Relaxed structures from a DFT study of gaseous PtF4; name: platinum tetrafluoride

They can include metastable forms and fragments. An ion may have rearranged or come apart. Learned potentials proposed many of the starting structures.

The neutral form of PtF4 (4 F and 1 Pt atoms, triplet), relaxed in ωB97X-D3(BJ):
5
pbc="F F F"
Pt 0 0 0
F -1.402 0.832 -0.799
F -0.172 1.13 1.479
F 1.402 -0.832 0.799
F 0.172 -1.13 -1.479

The cation of PtF4 (4 F and 1 Pt atoms, charge +1, quartet), relaxed in ωB97X-D3(BJ):
5
pbc="F F F"
Pt 0.001 0.001 -0.001
F -1.464 0.779 -0.694
F -0.049 1.144 1.387
F 1.464 -0.78 0.694
F 0.049 -1.144 -1.387

The anion of PtF4 (4 F and 1 Pt atoms, charge -1, doublet), relaxed in ωB97X-D3(BJ):
5
pbc="F F F"
Pt 0 0 0
F -1.594 0.744 -0.732
F -0.109 1.21 1.468
F 1.594 -0.744 0.732
F 0.109 -1.21 -1.468
